Relaxed structures from a DFT study of C on Si's site next to interstitial Cu in SiO2 (P3221)

They can include metastable forms and reference structures, such as a clean host or a free molecule. Learned potentials proposed many of the starting structures, and made any amorphous part.

A periodic cell (CCuO96Si47, charge +2, net moment 1 μB), relaxed in HSE06:
145
Lattice="-12.4556 4.3147 0 -2.4911 -12.9442 0 7.4733 4.3147 10.9336" pbc="T T T"
Si -8.708 -6.378 0.018
Si -1.24 -2.035 0.03
Si -13.657 -6.46 0.061
Si -3.697 -6.377 0.05
O -4.827 -10.336 0.7
O -7.292 -6.127 0.729
O -9.766 -1.832 0.7
O -4.768 -1.818 0.657
O -7.302 2.463 0.734
O -2.285 -6.065 0.763
O 0.104 -1.691 0.923
O -9.815 1.714 0.922
O -12.341 -6.365 0.989
O -12.26 -2.608 1.038
O -2.373 -11.268 1.1
O -9.773 -6.902 1.143
O -2.309 -2.558 1.113
O -7.26 -2.474 1.102
O -4.779 1.828 1.1
O -4.782 -6.81 1.16
Si -3.772 -10.815 1.772
Si -6.217 -6.569 1.848
Si -1.192 -6.637 1.8
Si -3.752 -2.315 1.788
Si -8.68 -2.228 1.817
Si -11.119 1.901 1.811
Si -6.199 2.046 1.829
Si -11.103 -6.591 1.963
O -1.711 -8.028 2.439
O -11.633 0.488 2.372
O -6.682 -7.947 2.541
O -4.222 -3.663 2.508
O -6.6 0.662 2.546
O -1.722 0.671 2.467
O -9.109 -3.589 2.568
Cu -0.108 -0.395 2.6
O -11.349 -7.984 2.944
O -3.632 -1.131 2.899
O -8.586 -1.026 2.897
O -6.072 3.204 2.948
O -3.572 -9.782 2.969
O -0.994 -5.581 3.005
O -10.969 -5.4 3.011
O -6.123 -5.415 2.97
O 1.417 -1.285 2.958
Si -2.584 -8.671 3.622
Si -0.051 -4.426 3.6
Si -7.62 0.036 3.623
Si -2.721 -0.048 3.613
Si -7.6 -8.656 3.656
Si -10.003 -4.289 3.703
Si -5.147 -4.333 3.654
C -9.499 4.718 4.02
O -8.512 1.263 4.232
O -0.973 -3.271 4.259
O 1.911 1.106 4.311
O -8.538 -7.578 4.405
O -3.473 -7.587 4.387
O -10.944 -3.217 4.434
O -6.032 -3.187 4.359
O -3.574 1.031 4.39
O -1.528 -0.757 4.472
O -1.583 -9.44 4.638
O -4.184 -5.055 4.727
O 0.934 -4.991 4.738
O -4.142 3.568 4.732
O -9.066 -5.025 4.78
O -6.794 -0.684 4.804
O -9.083 3.835 4.824
Si -1.178 -2.114 5.354
Si -8.652 2.302 5.438
Si -8.61 -6.39 5.499
Si -3.644 -6.383 5.456
Si 1.381 -6.335 5.507
Si -6.215 -2.036 5.472
Si -3.693 2.229 5.492
Si 1.429 2.26 5.482
O -2.215 -6.073 6.127
O 0.166 -1.759 6.144
O -2.239 2.412 6.15
O -7.175 -6.151 6.171
O -9.672 -1.742 6.244
O -4.797 -1.69 6.155
O -7.276 2.525 6.214
O 2.772 2.574 6.266
O -2.347 -2.476 6.38
O 2.648 -2.44 6.446
O 0.262 1.65 6.393
O -4.682 -6.856 6.596
O 0.284 -6.751 6.604
O -7.216 -2.558 6.621
O -4.777 1.81 6.601
O -7.202 6.127 6.622
Si -3.705 -2.212 7.217
Si 1.256 -2.221 7.238
Si -1.113 1.978 7.221
Si -6.107 -6.591 7.293
Si -1.163 -6.523 7.262
Si -8.617 -2.259 7.349
Si -6.184 2.086 7.339
Si 3.854 2.066 7.369
O -1.599 -7.918 7.934
O -4.175 -3.574 7.937
O 3.328 -7.938 8.04
O 0.787 -3.584 7.951
O -1.552 0.646 8.008
O 3.334 0.692 8.018
O -4.101 4.995 8.01
O -6.631 0.738 8.099
O -3.48 -1.09 8.346
O 1.433 -1.078 8.349
O -0.91 3.18 8.26
O -5.998 -5.419 8.397
O -1.098 -5.368 8.386
O -6.055 3.29 8.401
O 4.018 -5.448 8.49
O 3.969 3.197 8.499
Si -0.052 4.309 9.022
Si -5.05 -4.312 9.073
Si -0.159 -4.262 9.075
Si -2.571 0.007 9.092
Si 2.368 -0.011 9.109
Si -5.066 4.341 9.118
Si 2.381 -8.595 9.16
Si -7.529 -0.018 9.208
O -3.526 1.14 9.721
O -1.02 5.399 9.707
O 1.422 -7.48 9.81
O -1.102 -3.166 9.785
O 1.404 1.077 9.8
O -5.938 5.5 9.838
O 3.958 -3.275 9.935
O -5.989 -3.25 9.853
O -4.09 -5.012 10.165
O 0.768 -4.951 10.2
O 3.285 -0.735 10.215
O -4.185 3.62 10.249
O 0.841 3.622 10.172
O -6.586 -0.739 10.328
O -1.758 -0.688 10.303
O 5.78 3.684 10.328
Si -1.185 6.53 10.84
Si 1.23 -6.315 10.898
Si -3.697 2.231 10.9
Si 1.273 2.254 10.896

A periodic cell (CCuO96Si47, charge +1), relaxed in HSE06:
145
Lattice="-12.4556 4.3147 0 -2.4911 -12.9442 0 7.4733 4.3147 10.9336" pbc="T T T"
Si -8.722 -6.397 0.037
Si -3.703 -6.387 0.036
Si -13.687 -6.435 0.059
Si -1.117 -1.956 0.116
O -4.734 -1.879 0.647
O -7.195 2.521 0.642
O -4.791 -10.373 0.705
O -7.305 -6.131 0.75
O -2.275 -6.087 0.717
O -9.748 -1.827 0.693
O -12.321 -6.236 0.887
O 0.252 -1.609 0.932
O -12.243 -2.621 0.996
O -2.358 -11.216 1.124
O -9.803 -6.908 1.135
O -7.247 -2.514 1.122
O -4.737 1.789 1.101
O -9.682 1.907 1.102
O -4.775 -6.803 1.162
O -2.216 -2.447 1.195
Si -3.751 -10.833 1.823
Si -6.208 -6.557 1.849
Si -1.146 -6.548 1.769
Si -8.681 -2.263 1.818
Si -3.697 -2.283 1.805
Si -6.165 2.054 1.794
Si -11.176 -6.646 1.935
Si -11.015 2.22 1.917
O -9.158 -3.624 2.542
O -4.136 -3.645 2.535
O -6.662 0.682 2.475
O -6.656 -7.931 2.556
O -1.645 -7.848 2.574
O -1.789 0.776 2.619
O -11.556 -8.057 2.705
O 0.972 -3.405 2.709
O -0.865 -5.324 2.777
O -3.532 -9.678 2.912
O -6.09 -5.378 2.943
O -8.576 -1.071 2.906
O -3.691 -1.08 2.897
O -6.031 3.196 2.929
O -11.003 -5.471 3.015
O -10.757 3.409 3.068
Si -2.541 -8.639 3.646
Si -5.097 -4.325 3.646
Si -0.026 -4.268 3.64
Si -7.623 0.029 3.595
Si -2.808 0.011 3.645
Si -7.594 -8.644 3.651
Si -10.064 -4.33 3.675
C -9.845 4.336 3.656
Cu -0.055 -0.011 3.809
O 1.697 0.974 4.227
O -8.518 1.209 4.249
O -1.072 -3.254 4.34
O -8.545 -7.559 4.367
O -11.006 -3.23 4.378
O -5.982 -3.184 4.358
O -3.719 1.043 4.442
O -3.462 -7.629 4.483
O -1.536 -9.471 4.604
O -9.103 3.776 4.637
O -4.169 -5.083 4.725
O -6.734 -0.674 4.739
O -1.755 -0.741 4.669
O -9.116 -5.018 4.781
O 0.847 -5.011 4.766
O -4.145 3.609 4.754
Si -1.289 -2.12 5.449
Si -6.198 -2.018 5.447
Si 1.443 2.164 5.385
Si -8.711 2.345 5.368
Si -8.63 -6.388 5.475
Si -3.657 -6.395 5.502
Si 1.32 -6.375 5.482
Si -3.747 2.257 5.523
O -7.186 -6.134 6.136
O -2.237 -6.061 6.181
O -9.722 -1.792 6.2
O -4.8 -1.667 6.171
O 0.086 -1.744 6.186
O -2.276 2.394 6.167
O 2.787 2.466 6.189
O -7.36 2.59 6.212
O 2.581 -2.426 6.378
O 0.251 1.668 6.367
O -2.386 -2.574 6.507
O -4.711 -6.83 6.641
O 0.243 -6.821 6.592
O -7.238 -2.526 6.567
O -4.842 1.917 6.647
O -7.176 6.103 6.626
Si 1.232 -2.215 7.23
Si -1.117 1.969 7.21
Si -6.162 -6.585 7.295
Si -1.176 -6.542 7.294
Si -8.643 -2.259 7.303
Si -3.763 -2.224 7.268
Si 3.858 2.043 7.331
Si -6.274 2.165 7.346
O -4.295 -3.576 7.944
O -1.653 -7.905 7.999
O -9.104 -3.626 8.019
O 0.793 -3.579 7.962
O -1.544 0.617 7.982
O 3.347 0.692 8.034
O -4.176 4.998 7.989
O -6.7 0.792 8.075
O 1.437 -1.075 8.339
O -0.925 3.156 8.282
O -6.083 -5.435 8.424
O -1.061 -5.383 8.403
O 3.967 -5.418 8.415
O -3.508 -1.099 8.383
O 3.984 3.205 8.439
O -6.145 3.342 8.449
Si 2.413 -8.616 9.141
Si -5.126 -4.332 9.095
Si -0.128 -4.276 9.097
Si -2.553 -0.01 9.085
Si 2.37 -0.014 9.106
Si -0.087 4.283 9.077
Si -5.102 4.363 9.147
Si -7.58 -0.009 9.166
O -3.485 1.143 9.701
O 1.449 -7.504 9.797
O -1.08 -3.194 9.814
O 1.393 1.059 9.801
O -1.064 5.337 9.821
O -6.042 -3.281 9.895
O 3.903 -3.285 9.918
O -5.888 5.523 9.945
O -4.093 -5.036 10.113
O 0.808 -4.977 10.206
O 3.278 -0.738 10.217
O -4.167 3.609 10.218
O 0.837 3.589 10.2
O -6.628 -0.746 10.255
O -1.73 -0.706 10.284
O 5.83 3.688 10.305
Si 1.279 -6.346 10.902
Si -3.673 2.228 10.874
Si 1.288 2.221 10.915
Si -1.141 6.566 10.868

A periodic cell (CCuO96Si47, net moment 1 μB), relaxed in HSE06:
145
Lattice="-12.4556 4.3147 0 -2.4911 -12.9442 0 7.4733 4.3147 10.9336" pbc="T T T"
Si -11.171 -2 0.031
Si -8.673 2.254 0.022
Si -6.132 -2.051 0.057
O -12.237 -6.205 0.611
O -4.748 -10.475 0.734
O -2.301 -6.107 0.733
O -7.344 -5.989 0.716
O -9.737 -1.753 0.714
O -12.184 2.481 0.697
O -7.248 2.587 0.693
O -4.735 -1.792 0.815
O -2.263 -11.206 1.056
O -9.757 -6.919 1.061
O -4.836 -6.735 1.093
O -12.248 -2.46 1.135
O -7.243 -2.509 1.134
O -2.224 -2.508 1.123
O -4.77 1.832 1.074
O -9.683 1.73 1.162
Si -3.652 -10.929 1.822
Si -11.181 -6.625 1.757
Si -1.222 -6.537 1.846
Si -6.243 -6.441 1.822
Si -8.672 -2.234 1.822
Si -11.123 2.012 1.821
Si -6.179 2.107 1.796
Si -3.615 -2.257 1.885
O -11.659 -7.955 2.52
O -9.148 -3.609 2.509
O -11.597 0.623 2.479
O -6.688 0.751 2.508
O -1.689 -7.895 2.569
O -6.692 -7.807 2.55
O -4.072 -3.637 2.582
O -1.615 0.673 2.588
O -11.023 -5.423 2.827
O -3.498 -9.752 2.909
O -1.103 -5.371 2.949
O -6.084 -5.262 2.927
O 1.456 -1.15 2.945
O -8.555 -1.071 2.93
O -6.012 3.256 2.91
O -3.45 -1.132 3.031
Si -7.569 -8.606 3.645
Si -10.101 -4.342 3.586
Si -0.101 -4.304 3.619
Si -7.625 0.047 3.612
Si -2.6 -8.652 3.661
Si -5.027 -4.304 3.69
Si -2.51 -0.025 3.736
Si -10.077 4.281 3.65
O -11.044 -3.246 4.292
O -0.953 -3.122 4.285
O -8.521 -7.563 4.411
O -3.575 -7.637 4.438
O -8.547 1.121 4.372
O -3.48 1.056 4.446
O 1.438 1.067 4.355
O -5.754 -3.122 4.525
O -1.632 -9.349 4.741
O -9.176 -5.044 4.707
O 0.807 -5.035 4.733
O -6.681 -0.68 4.701
O -4.11 3.595 4.7
O -4.164 -5.132 4.752
O -9.107 3.634 4.766
O -1.569 -0.684 4.867
Si 1.271 -6.413 5.414
Si -3.747 -6.469 5.54
Si -8.667 -6.367 5.476
Si -6.22 -1.968 5.516
Si -0.89 -2.027 5.488
Si 1.33 2.237 5.456
Si -8.576 2.296 5.482
Si -3.64 2.275 5.493
O 0.659 -1.749 5.917
O -9.777 -1.837 6.15
O 2.754 2.522 6.149
O -7.099 2.554 6.075
O -7.257 -6.06 6.191
O -2.216 2.573 6.192
O -2.334 -6.163 6.254
O 0.191 -6.897 6.503
O -7.301 -2.519 6.55
O -5.034 -1.266 6.469
O -4.841 -6.921 6.632
O 0.268 1.802 6.591
O -4.692 1.857 6.649
O -7.23 6.126 6.605
O 2.968 -2.452 6.741
O -1.539 -2.552 6.823
Si 1.451 -2.214 7.25
Si -6.278 -6.676 7.327
Si -1.175 -6.589 7.288
Cu -3.132 -3.199 7.288
Si -8.72 -2.27 7.281
C -4.09 -1.539 7.288
Si -6.162 2.048 7.288
Si -1.143 2.104 7.295
Si 3.795 2.061 7.288
O -4.493 -4.251 7.752
O -4.339 4.836 7.836
O 0.945 -3.581 7.944
O -6.732 0.679 7.928
O 3.291 -7.958 7.985
O -1.638 0.75 8.026
O 3.296 0.697 7.971
O -1.592 -7.927 8.072
O -3.857 -0.586 8.109
O -0.964 -5.373 8.324
O 3.866 -5.421 8.384
O 1.407 -1.058 8.385
O -0.99 3.236 8.427
O 3.916 3.194 8.427
O -6.131 3.112 8.502
O -6.284 -5.757 8.659
Si 0.007 -4.302 9.037
Si 2.383 -8.66 9.12
Si -5.27 -4.554 9.088
Si -7.62 -0.023 9.083
Si 2.378 0.01 9.101
Si -2.655 0.091 9.06
Si -5.17 4.263 9.094
Si -0.06 4.325 9.161
O -6.093 -3.296 9.711
O 1.443 -7.573 9.834
O -0.943 -3.272 9.823
O -6.063 5.392 9.81
O -1.02 5.416 9.842
O 3.927 -3.271 9.877
O -3.539 1.135 9.875
O 1.487 1.112 9.87
O 0.933 -5.034 10.139
O -1.888 -0.89 10.051
O -6.644 -0.771 10.131
O 3.341 -0.715 10.165
O 5.834 3.606 10.221
O -4.166 3.65 10.204
O -4.287 -5.047 10.288
O 0.864 3.629 10.283
Si -6.193 -2.151 10.841
Si 1.323 -6.386 10.915
Si -1.228 -2.111 10.886
Si 3.768 -2.06 10.931
Si 6.317 2.24 10.926

A periodic cell (CCuO96Si47, charge +2, net moment 1 μB), relaxed in DD-r2SCAN (41.7% exact exchange):
145
Lattice="-12.2604 4.2471 0 -2.4521 -12.7414 0 7.3562 4.2471 10.7833" pbc="T T T"
Si -8.56 -6.259 0.009
Si -3.628 -6.252 0.049
Si -1.198 -1.982 0.04
Si -13.447 -6.357 0.068
O -4.695 -10.169 0.613
O -9.555 -1.803 0.644
O -4.641 -1.796 0.602
O -7.127 -6.035 0.666
O -2.198 -5.974 0.708
O -7.115 2.427 0.665
O -12.105 -6.273 0.93
O 0.153 -1.651 0.888
O -9.594 1.693 0.968
O -2.298 -11.12 1.149
O -12.012 -2.572 1.06
O -2.221 -2.51 1.15
O -7.092 -2.446 1.122
O -4.636 1.8 1.141
O -9.567 -6.796 1.16
O -4.658 -6.707 1.186
Si -3.72 -10.652 1.738
Si -1.154 -6.55 1.773
Si -6.109 -6.491 1.815
Si -3.682 -2.301 1.763
Si -8.527 -2.224 1.788
Si -10.919 1.877 1.808
Si -6.081 1.992 1.802
Si -10.915 -6.52 1.939
O -11.457 0.47 2.332
O -1.699 -7.932 2.378
O -4.187 -3.643 2.441
O -1.738 0.647 2.404
O -6.602 -7.867 2.463
O -8.991 -3.586 2.489
O -6.525 0.611 2.469
Cu -0.106 -0.356 2.603
O -3.559 -9.641 2.94
O -8.473 -1.062 2.894
O -3.612 -1.147 2.893
O -6.005 3.114 2.944
O -8.742 4.829 2.875
O -0.995 -5.515 2.984
O -10.822 -5.365 3.013
O -6.059 -5.371 2.958
O 1.394 -1.275 2.965
Si -7.513 -8.516 3.603
Si -2.574 -8.531 3.566
Si -5.104 -4.267 3.602
Si -0.075 -4.345 3.553
Si -7.527 0.028 3.571
Si -2.722 -0.037 3.562
Si -9.878 -4.223 3.651
C -9.378 4.626 3.948
O -8.405 1.262 4.141
O -0.996 -3.184 4.166
O 1.849 1.097 4.208
O -8.436 -7.407 4.295
O -3.448 -7.427 4.29
O -10.811 -3.122 4.318
O -5.981 -3.106 4.262
O -3.56 1.056 4.307
O -1.517 -0.702 4.422
O -1.591 -9.275 4.597
O -4.151 -4.933 4.702
O 0.884 -4.868 4.717
O -4.11 3.562 4.711
O -8.956 -4.895 4.766
O -6.702 -0.634 4.769
O -8.965 3.796 4.792
Si -1.149 -2.055 5.28
Si -8.465 -6.264 5.422
Si -3.581 -6.259 5.383
Si 1.361 -6.217 5.428
Si -6.112 -1.985 5.396
Si -3.629 2.225 5.426
Si 1.419 2.228 5.4
Si -8.507 2.273 5.359
O -7.016 -6.053 6.044
O -2.14 -5.973 6.006
O -4.678 -1.669 6.025
O 0.213 -1.724 6.019
O -2.161 2.386 6.025
O -9.481 -1.73 6.114
O -7.118 2.475 6.093
O 2.782 2.52 6.133
O -2.262 -2.423 6.346
O 0.3 1.616 6.345
O 2.653 -2.418 6.403
O -4.566 -6.754 6.543
O 0.316 -6.658 6.55
O -7.059 -2.514 6.571
O -4.656 1.786 6.563
O -7.036 6.018 6.571
Si -3.646 -2.201 7.123
Si 1.244 -2.217 7.139
Si -1.092 1.918 7.122
Si -6.005 -6.519 7.192
Si -1.141 -6.454 7.16
Si -8.479 -2.253 7.247
Si -6.082 2.023 7.247
Si 3.808 1.999 7.265
O -1.612 -7.851 7.773
O -4.146 -3.566 7.788
O 0.732 -3.578 7.796
O -1.574 0.578 7.842
O 3.247 -7.86 7.896
O 3.257 0.628 7.862
O -4.075 4.866 7.854
O -6.548 0.67 7.958
O -0.93 3.072 8.206
O -5.933 -5.39 8.325
O -1.118 -5.341 8.31
O -3.479 -1.12 8.285
O 1.383 -1.117 8.282
O -6 3.191 8.337
O 3.907 -5.402 8.405
O 3.88 3.095 8.416
Si -5.005 -4.254 8.949
Si -0.198 -4.204 8.944
Si -0.084 4.235 8.9
Si 2.312 -8.472 9.035
Si -2.568 0 8.964
Si 2.301 -0.015 8.982
Si -5.021 4.268 8.995
Si -7.452 -0.027 9.083
O -1.033 5.351 9.537
O 1.359 -7.341 9.637
O -1.123 -3.083 9.608
O 1.354 1.105 9.615
O -3.495 1.159 9.551
O -5.94 -3.176 9.685
O -5.873 5.447 9.673
O 3.862 -3.179 9.752
O -4.05 -4.894 10.064
O 0.717 -4.841 10.092
O 3.207 -0.673 10.122
O -4.136 3.603 10.142
O 0.806 3.611 10.071
O -6.539 -0.71 10.234
O -1.75 -0.64 10.186
O 5.664 3.66 10.222
Si 1.218 -6.2 10.74
Si -3.621 2.219 10.747
Si 1.268 2.24 10.742
Si -1.146 6.449 10.692

A periodic cell (CCuO96Si47, charge +1), relaxed in DD-r2SCAN (41.7% exact exchange):
145
Lattice="-12.2604 4.2471 0 -2.4521 -12.7414 0 7.3562 4.2471 10.7833" pbc="T T T"
Si -8.563 -6.273 0.03
Si -3.625 -6.259 0.034
Si -13.459 -6.314 0.067
Si -1.084 -1.899 0.118
O -4.664 -10.22 0.628
O -9.529 -1.8 0.647
O -4.607 -1.85 0.588
O -7.035 2.471 0.595
O -7.127 -6.033 0.685
O -2.18 -5.991 0.662
O -12.073 -6.147 0.84
O -11.965 2.681 0.894
O -11.988 -2.577 1.037
O -7.073 -2.489 1.138
O -9.482 1.845 1.112
O -4.611 1.77 1.12
O -2.273 -11.046 1.162
O -9.586 -6.794 1.16
O -4.64 -6.702 1.187
O -2.136 -2.408 1.218
Si -1.113 -6.477 1.749
Si -3.695 -10.686 1.786
Si -6.09 -6.484 1.815
Si -8.515 -2.259 1.794
Si -3.629 -2.273 1.773
Si -6.053 1.999 1.768
Si -10.974 -6.568 1.916
Si -10.819 2.155 1.892
O -6.564 0.628 2.409
O -6.573 -7.858 2.466
O -1.653 -7.79 2.48
O -9.024 -3.616 2.473
O -4.1 -3.634 2.456
O -1.789 0.716 2.538
O -11.374 -7.982 2.635
O 0.92 -3.397 2.63
O -0.892 -5.302 2.809
O -3.534 -9.568 2.904
O -6.015 -5.348 2.941
O -8.443 -1.104 2.906
O -3.669 -1.107 2.886
O -5.966 3.109 2.922
O -10.846 -5.425 3.019
O -10.578 3.3 3.068
Si -7.51 0.021 3.549
Si -7.501 -8.505 3.593
Si -2.539 -8.517 3.588
Si -9.925 -4.26 3.629
Si -5.043 -4.263 3.593
Si -0.062 -4.206 3.604
Si -2.803 0.003 3.597
Cu -0.076 0.019 3.604
C -9.694 4.256 3.61
O 1.679 0.978 4.127
O -8.397 1.212 4.16
O -8.428 -7.385 4.254
O -1.091 -3.165 4.257
O -10.853 -3.133 4.278
O -5.923 -3.106 4.256
O -3.695 1.076 4.332
O -3.434 -7.468 4.377
O -1.547 -9.314 4.565
O -1.763 -0.691 4.643
O -8.959 3.744 4.611
O -4.118 -4.954 4.7
O 0.817 -4.884 4.749
O -6.627 -0.626 4.714
O -4.11 3.602 4.728
O -8.991 -4.891 4.765
Si 1.439 2.126 5.303
Si -8.543 2.319 5.299
Si -8.477 -6.264 5.398
Si -3.58 -6.269 5.426
Si 1.324 -6.249 5.409
Si -1.252 -2.052 5.383
Si -6.074 -1.973 5.373
Si -3.672 2.247 5.442
O -7.024 -6.043 6.022
O -2.142 -5.972 6.05
O -4.649 -1.665 6.033
O 0.157 -1.698 6.034
O -2.187 2.359 6.023
O -9.505 -1.766 6.072
O 2.789 2.427 6.07
O -7.174 2.542 6.091
O 2.609 -2.397 6.344
O 0.292 1.606 6.303
O 0.303 -6.713 6.547
O -7.057 -2.482 6.526
O -2.265 -2.518 6.503
O -4.584 -6.717 6.589
O -4.7 1.878 6.601
O -7.014 5.992 6.563
Si 1.229 -2.203 7.121
Si -1.086 1.901 7.098
Si -6.046 -6.505 7.199
Si -1.136 -6.469 7.19
Si -8.483 -2.248 7.205
Si -3.681 -2.216 7.18
Si 3.815 1.977 7.226
Si -6.144 2.103 7.251
O -1.64 -7.838 7.833
O -4.239 -3.569 7.8
O 0.735 -3.566 7.793
O -1.565 0.555 7.822
O -8.978 -3.612 7.874
O 3.277 0.624 7.875
O -6.596 0.73 7.934
O -4.116 4.877 7.854
O -0.927 3.051 8.198
O -6.009 -5.389 8.348
O -1.078 -5.351 8.328
O 3.884 -5.375 8.342
O -3.508 -1.12 8.324
O 1.389 -1.113 8.271
O 3.909 3.101 8.358
O -6.056 3.248 8.374
Si -0.105 4.207 8.939
Si 2.351 -8.487 9.012
Si -5.071 -4.262 8.974
Si -0.161 -4.211 8.961
Si -7.482 -0.009 9.045
Si -2.549 -0.013 8.961
Si 2.31 -0.019 8.977
Si -5.034 4.295 9.03
O -3.452 1.165 9.539
O 1.389 -7.36 9.615
O -1.093 -3.108 9.64
O 1.351 1.089 9.612
O -1.064 5.294 9.629
O -5.978 -3.182 9.718
O 3.819 -3.181 9.731
O -5.812 5.479 9.773
O -4.058 -4.915 10.026
O 0.777 -4.86 10.084
O 3.205 -0.674 10.125
O -4.112 3.595 10.131
O 0.802 3.575 10.095
O -6.554 -0.69 10.171
O -1.718 -0.654 10.17
O 5.716 3.675 10.202
Si 1.267 -6.228 10.736
Si -3.59 2.216 10.734
Si -1.108 6.475 10.712
Si 1.286 2.206 10.756

A periodic cell (CCuO96Si47, net moment 1 μB), relaxed in DD-r2SCAN (41.7% exact exchange):
145
Lattice="-12.2604 4.2471 0 -2.4521 -12.7414 0 7.3562 4.2471 10.7833" pbc="T T T"
Si -10.98 -1.927 0.026
Si -8.532 2.237 0.03
Si -6.025 -1.986 0.065
O -11.998 -6.112 0.553
O -7.09 2.545 0.647
O -4.626 -10.319 0.685
O -2.211 -6 0.679
O -7.172 -5.901 0.666
O -9.533 -1.709 0.66
O -11.95 2.441 0.653
O -4.612 -1.753 0.773
O -2.176 -11.044 1.075
O -9.556 -6.809 1.084
O -4.703 -6.637 1.125
O -4.651 1.796 1.115
O -7.083 -2.461 1.171
O -2.141 -2.471 1.155
O -12.003 -2.411 1.155
O -9.486 1.692 1.19
Si -10.996 -6.544 1.726
Si -3.578 -10.791 1.797
Si -1.186 -6.453 1.816
Si -6.129 -6.373 1.797
Si -8.53 -2.214 1.798
Si -10.938 1.957 1.798
Si -6.078 2.048 1.779
Si -3.547 -2.243 1.869
O -11.502 -7.875 2.44
O -9.039 -3.591 2.425
O -11.436 0.568 2.407
O -6.622 0.695 2.441
O -1.681 -7.816 2.48
O -6.613 -7.74 2.47
O -4.038 -3.623 2.511
O -1.608 0.61 2.518
O -10.887 -5.377 2.822
O -3.461 -9.648 2.909
O -1.112 -5.328 2.95
O -6.016 -5.233 2.929
O 1.409 -1.172 2.942
O -8.465 -1.093 2.936
O -5.958 3.162 2.917
O -3.42 -1.16 3.042
Si -9.98 -4.27 3.53
Si -7.486 -8.472 3.597
Si -2.583 -8.513 3.602
Si -4.984 -4.236 3.642
Si -0.125 -4.234 3.567
Si -7.553 0.051 3.57
Si -9.945 4.217 3.599
Si -2.491 -0.028 3.693
O -10.907 -3.147 4.186
O -0.951 -3.021 4.177
O -3.545 -7.462 4.319
O -8.417 -7.393 4.308
O 1.389 1.097 4.253
O -8.455 1.157 4.277
O -5.716 -3.028 4.402
O -3.443 1.079 4.351
O -1.631 -9.149 4.716
O -4.13 -4.996 4.746
O -9.067 -4.913 4.678
O 0.767 -4.908 4.712
O -6.629 -0.616 4.691
O -8.979 3.636 4.736
O -4.075 3.583 4.678
O -1.558 -0.634 4.844
Si 1.261 -6.287 5.337
Si -8.527 -6.234 5.4
Si -0.858 -1.976 5.405
Si -6.122 -1.911 5.443
Si 1.321 2.232 5.378
Si -8.434 2.296 5.409
Si -3.573 2.263 5.423
Si -3.69 -6.35 5.462
O 0.681 -1.713 5.822
O -9.577 -1.811 6.021
O -6.951 2.516 5.965
O 2.756 2.491 6.026
O -2.268 -6.06 6.139
O -7.105 -5.955 6.073
O -2.139 2.542 6.078
O -4.897 -1.255 6.336
O 0.232 -6.79 6.45
O -7.142 -2.486 6.506
O 0.311 1.779 6.535
O -4.737 -6.846 6.562
O -4.579 1.821 6.593
O -7.075 6.037 6.554
O -1.47 -2.556 6.717
O 2.956 -2.396 6.677
Si -6.175 -6.59 7.222
Si -1.148 -6.506 7.189
Cu -3.032 -3.238 7.191
Si -8.576 -2.259 7.181
Si 1.439 -2.194 7.156
C -4.006 -1.557 7.19
Si -6.055 1.994 7.189
Si 3.743 2.012 7.189
Si -1.112 2.051 7.198
O -4.4 -4.255 7.665
O -4.306 4.737 7.702
O 3.208 -7.874 7.844
O 0.941 -3.567 7.816
O -6.643 0.629 7.785
O 3.214 0.651 7.825
O -1.593 -7.842 7.93
O -1.633 0.696 7.873
O -3.822 -0.633 8.043
O -0.974 -5.311 8.238
O 3.772 -5.37 8.3
O 1.353 -1.071 8.305
O -6.058 3.031 8.413
O -0.999 3.142 8.357
O 3.821 3.106 8.353
O -6.213 -5.692 8.556
Si -0.012 -4.226 8.915
Si -2.641 0.1 8.936
Si 2.311 -8.522 9.001
Si -5.214 -4.493 8.974
Si -7.529 -0.021 8.955
Si 2.307 0.02 8.979
Si -5.127 4.205 8.97
Si -0.09 4.259 9.042
O -6.026 -3.213 9.532
O -0.965 -3.167 9.632
O -6.015 5.347 9.642
O 1.383 -7.409 9.663
O 3.839 -3.174 9.7
O 1.432 1.148 9.7
O -3.508 1.186 9.688
O -1.038 5.376 9.668
O -1.876 -0.81 9.977
O -6.569 -0.726 10.027
O 0.878 -4.908 10.059
O 3.255 -0.654 10.071
O 5.712 3.593 10.125
O -4.13 3.655 10.102
O -4.266 -4.935 10.205
O 0.823 3.625 10.193
Si -6.085 -2.104 10.684
Si -1.196 -2.048 10.736
Si 1.308 -6.266 10.776
Si 3.724 -2 10.782
Si 6.225 2.227 10.78
